Relaxed surfaces of K2ZnV2O7 (P42/mnm)

Miller indices refer to the conventional cell with roughly a = 8.3 Å, c = 11.2 Å. A slab's termination, or an adsorbate's site, needn't be the most stable one. Unless it was free, the lattice is the bulk crystal's, which may come from another functional.

A (001) slab (8 K, 28 O, 8 V and 4 Zn atoms), relaxed in r2SCAN+rVV10:
48
Lattice="8.2938 0 0 0 8.2938 0 0 0 26.7978" pbc="T T F"
K 2.733 2.723 8.122
K 7.152 0.948 8.254
O 1.166 1.277 9.39
O 7.02 7.003 9.376
O 4.802 1.526 9.497
O 4.302 4.288 9.502
O 1.553 4.706 9.513
O 3.276 6.95 9.546
O 6.954 3.237 9.573
V 3.002 5.389 10.136
V 5.372 3.021 10.162
Zn 4.138 0.023 10.597
Zn 0.063 4.125 10.604
V 1.17 1.177 11.042
V 7.072 7.035 11.003
O 8.276 8.251 11.603
O 2.697 0.766 11.676
O 0.712 2.66 11.738
O 7.535 5.523 11.655
O 5.57 7.546 11.652
O 5.319 3.008 11.801
O 3.008 5.352 11.781
K 6.788 1.495 13.396
K 2.958 2.957 13.387
K 5.336 5.337 13.411
K 1.505 6.799 13.402
O 5.286 2.942 15.016
O 2.975 5.286 14.996
O 2.724 0.748 15.145
O 0.758 2.771 15.142
O 7.582 5.634 15.06
O 5.597 7.528 15.122
O 0.017 0.043 15.195
V 1.222 1.259 15.794
V 7.123 7.117 15.755
Zn 8.231 4.169 16.194
Zn 4.156 8.271 16.2
V 2.922 5.273 16.635
V 5.292 2.904 16.662
O 1.34 5.057 17.225
O 5.018 1.344 17.252
O 6.741 3.588 17.285
O 3.992 4.005 17.295
O 3.492 6.768 17.301
O 1.274 1.29 17.422
O 7.127 7.016 17.408
K 1.142 7.345 18.544
K 5.561 5.57 18.676

A (001) slab (8 K, 28 O, 8 V and 4 Zn atoms), relaxed in r2SCAN+rVV10 with the first 17 atoms held:
48
Lattice="8.2938 0 0 0 8.2938 0 0 0 25.194" pbc="T T F"
Zn 4.147 0 10.589
Zn 0 4.147 10.589
V 1.183 1.183 11.027
V 7.111 7.111 11.027
O 0 0 11.69
O 2.708 0.745 11.657
O 0.745 2.708 11.657
O 7.549 5.586 11.657
O 5.586 7.549 11.657
O 5.306 2.987 11.795
O 2.987 5.306 11.795
K 6.781 1.513 13.399
K 2.949 2.949 13.399
K 5.345 5.345 13.399
K 1.513 6.781 13.399
O 5.306 2.987 15.003
O 2.987 5.306 15.003
K 2.652 2.652 8.027
K 5.642 5.642 8.027
K 7.082 1.212 8.114
K 1.212 7.082 8.114
O 1.141 1.141 9.341
O 7.153 7.153 9.341
O 4.851 1.45 9.471
O 6.844 3.443 9.471
O 4.147 4.147 9.497
O 1.45 4.851 9.471
O 3.443 6.844 9.471
V 5.326 2.968 10.177
V 2.968 5.326 10.177
O 2.736 0.724 14.942
O 0.724 2.736 14.942
O 7.57 5.557 14.942
O 5.557 7.57 14.942
O 0 0 15.021
V 1.21 1.21 15.639
V 7.084 7.084 15.639
Zn 4.147 0 16.119
Zn 0 4.147 16.119
V 5.332 2.962 16.663
V 2.962 5.332 16.663
O 4.939 1.38 17.121
O 6.913 3.354 17.121
O 1.38 4.939 17.121
O 3.354 6.913 17.121
O 1.304 1.304 17.219
O 6.99 6.99 17.219
O 4.147 4.147 17.262

A (101) slab (16 K, 56 O, 16 V and 8 Zn atoms), relaxed in r2SCAN+rVV10:
96
Lattice="8.2938 0 0 0 13.9669 0 0 0 28.8675" pbc="T T F"
O 6.827 6.601 7.706
O 5.614 13.584 7.706
O 4.908 2.26 8.008
O 7.533 9.244 8.008
K 6.944 4.053 8.532
K 5.497 11.036 8.532
V 5.505 0.895 8.712
V 6.936 7.879 8.712
O 7.052 1.307 9.469
O 5.388 8.291 9.469
K 2.778 2.876 9.628
K 1.369 9.86 9.628
O 1.079 4.954 9.758
O 3.068 11.938 9.758
O 4.809 5.079 9.932
Zn 4.262 6.914 9.917
O 7.632 12.062 9.932
Zn 8.179 13.897 9.917
O 4.345 0.491 10.086
O 8.096 7.475 10.086
O 1.605 0.234 10.567
V 1.049 6.342 10.628
O 2.542 7.217 10.567
V 3.098 13.326 10.628
O 6.777 3.935 11.549
V 5.25 4.664 11.537
O 5.663 10.919 11.549
V 7.191 11.648 11.537
O 4.067 3.422 12.067
O 0.08 10.405 12.067
O 0.693 6.026 12.276
O 3.454 13.009 12.276
K 5.558 1.127 12.402
K 6.883 8.111 12.402
O 5.192 6.023 12.478
O 7.248 13.006 12.478
O 1.368 2.981 12.779
Zn 8.252 4.301 12.757
O 2.779 9.964 12.779
Zn 4.189 11.285 12.757
V 2.909 3.257 13.443
V 1.238 10.241 13.443
K 1.247 0.285 13.476
K 2.9 7.269 13.476
O 3.375 1.859 14.304
O 0.772 8.842 14.304
O 2.954 4.604 14.385
O 1.192 11.587 14.385
O 7.101 1.571 14.483
O 5.339 8.555 14.483
O 7.522 4.317 14.564
O 4.919 11.3 14.564
V 7.056 2.918 15.425
K 5.394 5.89 15.391
V 5.384 9.902 15.425
K 7.047 12.874 15.391
Zn 4.105 1.874 16.111
O 5.514 3.195 16.089
Zn 0.042 8.858 16.111
O 6.926 10.178 16.089
O 1.045 0.153 16.389
O 3.101 7.136 16.389
K 1.411 5.048 16.465
K 2.736 12.031 16.465
O 4.84 0.15 16.592
O 7.6 7.133 16.592
O 8.214 2.754 16.801
O 4.227 9.737 16.801
V 1.103 1.511 17.33
O 2.63 2.24 17.318
V 3.044 8.495 17.33
O 1.516 9.224 17.318
V 7.245 6.817 18.239
V 5.196 13.8 18.239
O 5.752 5.942 18.301
O 6.689 12.925 18.301
O 0.198 5.684 18.782
O 3.949 12.668 18.782
O 0.662 1.097 18.935
O 3.485 8.08 18.935
Zn 4.032 6.245 18.951
Zn 0.115 13.229 18.951
O 5.226 1.221 19.11
O 7.215 8.205 19.11
K 6.924 3.299 19.239
K 5.516 10.283 19.239
O 2.905 4.868 19.398
O 1.242 11.852 19.398
V 1.358 5.28 20.155
V 2.789 12.263 20.155
K 2.797 2.122 20.336
K 1.35 9.106 20.336
O 0.761 3.915 20.86
O 3.386 10.898 20.86
O 1.467 6.558 21.161
O 2.68 13.542 21.161
